Relaxed surfaces of VCr2B4 (Immm)

Miller indices refer to the conventional cell with roughly a = 2.9 Å, b = 3.0 Å, c = 13.0 Å. A slab's termination, or an adsorbate's site, needn't be the most stable one. Unless it was free, the lattice is the bulk crystal's, which may come from another functional.

A (112) slab (24 B, 12 Cr and 6 V atoms), relaxed in r2SCAN:
42
Lattice="4.2026 0 0 -0.0279 6.8244 0 0 0 25.4055" pbc="T T F"
B 0.953 6.01 7.343
B 2.008 2.11 7.478
Cr 3.1 5.461 7.622
B 2.053 0.455 7.749
V 4.167 1.245 7.822
B 3.113 3.259 8.006
Cr 1.016 3.918 8.044
B 3.026 6.746 9.273
B 4.113 2.743 9.432
Cr 0.959 6.132 9.511
V 2.014 1.921 9.745
Cr 3.061 4.546 9.939
B 4.116 1.109 9.989
B 0.952 3.969 10.154
B 0.947 0.523 11.281
B 1.99 3.395 11.446
Cr 3.024 6.772 11.446
V 4.091 2.576 11.71
B 1.988 1.746 11.976
Cr 0.927 5.197 11.955
B 3.027 4.624 12.144
B 3.026 1.159 13.261
B 4.065 4.037 13.43
Cr 0.924 0.587 13.451
V 1.962 3.208 13.695
B 4.063 2.389 13.96
Cr 3.001 5.835 13.96
B 0.904 5.26 14.124
B 0.899 1.814 15.251
B 1.937 4.675 15.416
Cr 2.992 1.238 15.467
V 4.039 3.862 15.661
Cr 0.864 6.476 15.895
B 1.94 3.041 15.973
B 2.999 5.862 16.133
Cr 0.834 1.866 17.361
B 2.94 2.525 17.399
V 1.886 4.539 17.584
B 4 5.329 17.656
Cr 2.953 0.323 17.784
B 4.045 3.673 17.928
B 0.87 6.598 18.062

A (112) slab with B2 beyond the crystal's formula (42 B, 20 Cr and 10 V atoms, net moment 2.4 μB), relaxed in r2SCAN:
72
Lattice="6.8245 0 0 0.0343 8.405 0 0 0 25.9869" pbc="T T F"
B 6.724 0.502 7.707
B 0.458 2.062 8.464
B 6.094 7.497 8.536
B 6.009 3.257 8.595
B 2.128 2.195 8.723
B 2.154 6.393 8.765
Cr 5.492 5.304 8.921
Cr 5.452 1.141 8.962
V 1.304 0.035 9.083
V 1.264 4.197 9.072
B 0.493 6.337 9.054
B 3.273 1.098 9.323
Cr 3.933 3.16 9.317
B 3.307 5.282 9.283
Cr 3.959 7.408 9.323
B 6.779 5.357 10.546
B 6.703 1.127 10.596
B 2.766 0.09 10.734
B 2.771 4.283 10.704
Cr 6.147 3.213 10.782
Cr 6.178 7.434 10.768
V 1.942 2.177 11.031
V 1.957 6.379 11.029
Cr 4.58 5.334 11.215
B 1.108 0.092 11.266
Cr 4.549 1.13 11.278
B 1.129 4.268 11.252
B 3.981 3.237 11.442
B 4.009 7.44 11.443
B 0.536 3.253 12.566
B 0.551 7.455 12.563
Cr 6.769 1.152 12.745
B 3.396 2.205 12.733
Cr 6.79 5.352 12.726
B 3.426 6.404 12.726
V 2.571 0.101 12.993
V 2.588 4.303 12.993
Cr 5.232 7.455 13.242
B 1.75 2.203 13.261
Cr 5.211 3.255 13.261
B 1.78 6.402 13.254
B 4.625 1.152 13.424
B 4.64 5.354 13.421
B 1.167 1.167 14.544
B 1.195 5.37 14.544
B 4.033 0.11 14.721
B 4.047 4.339 14.735
Cr 0.627 7.477 14.709
Cr 0.596 3.273 14.772
V 3.219 2.228 14.958
V 3.234 6.43 14.956
Cr 5.823 1.173 15.219
Cr 5.853 5.394 15.205
B 2.376 0.112 15.253
B 2.405 4.324 15.283
B 5.221 3.25 15.441
B 5.297 7.48 15.391
Cr 1.217 1.199 16.664
B 1.869 3.325 16.704
Cr 1.243 5.447 16.67
B 1.903 7.509 16.664
V 3.838 0.167 16.904
B 4.683 2.27 16.933
V 3.912 4.41 16.915
Cr 6.548 7.466 17.025
Cr 6.509 3.303 17.066
B 3.022 2.214 17.221
B 3.048 6.412 17.264
B 5.991 5.35 17.392
B 5.907 1.11 17.451
B 4.718 6.545 17.523
B 5.276 8.105 18.28

A (112) slab with B2 beyond the crystal's formula (42 B, 20 Cr and 10 V atoms, net moment 0.5 μB), relaxed in r2SCAN:
72
Lattice="6.8245 0 0 0.0343 8.405 0 0 0 25.6388" pbc="T T F"
B 2.847 8.022 7.804
B 6.022 3.241 8.443
B 2.178 6.47 8.496
B 6.049 7.424 8.488
B 2.105 2.201 8.557
Cr 5.467 1.091 8.706
Cr 5.494 5.279 8.741
V 1.194 0.048 8.934
B 0.452 2.164 8.87
V 1.271 4.241 8.921
B 0.497 6.355 8.874
B 3.243 1.014 8.968
Cr 3.914 3.158 9.129
B 3.285 5.3 9.131
Cr 3.995 7.38 9.172
B 6.731 1.161 10.389
B 6.788 5.361 10.377
B 2.763 4.289 10.535
B 2.747 0.077 10.567
Cr 6.151 3.227 10.611
Cr 6.172 7.413 10.652
V 1.919 2.178 10.841
V 1.959 6.389 10.853
Cr 4.546 1.12 11.034
B 1.106 0.084 11.106
B 1.131 4.29 11.099
Cr 4.569 5.318 11.067
B 3.984 3.23 11.251
B 4.005 7.437 11.291
B 0.539 3.259 12.387
B 0.561 7.457 12.411
B 3.402 2.202 12.548
Cr 6.762 1.153 12.556
Cr 6.793 5.354 12.564
B 3.423 6.398 12.567
V 2.571 0.101 12.819
V 2.588 4.303 12.819
B 1.754 2.209 13.072
Cr 5.208 3.253 13.075
B 1.775 6.405 13.091
Cr 5.239 7.454 13.082
B 4.615 1.15 13.228
B 4.637 5.348 13.252
B 1.171 1.17 14.348
B 1.192 5.377 14.388
B 4.036 0.118 14.533
B 4.045 4.317 14.54
Cr 0.607 3.289 14.572
Cr 0.63 7.487 14.605
V 3.217 2.218 14.786
V 3.257 6.429 14.798
Cr 5.829 1.194 14.987
Cr 5.849 5.38 15.027
B 2.395 0.125 15.072
B 2.413 4.318 15.104
B 5.269 7.446 15.25
B 5.213 3.246 15.262
Cr 1.182 1.227 16.467
B 1.891 3.307 16.508
Cr 1.263 5.449 16.51
V 3.947 0.154 16.705
V 3.905 4.366 16.718
B 1.934 7.593 16.671
B 4.68 2.252 16.765
B 4.724 6.443 16.769
Cr 6.507 3.328 16.898
Cr 6.533 7.516 16.933
B 2.998 2.137 17.142
B 3.071 6.406 17.082
B 5.952 1.183 17.151
B 5.979 5.366 17.196
B 2.329 0.585 17.835
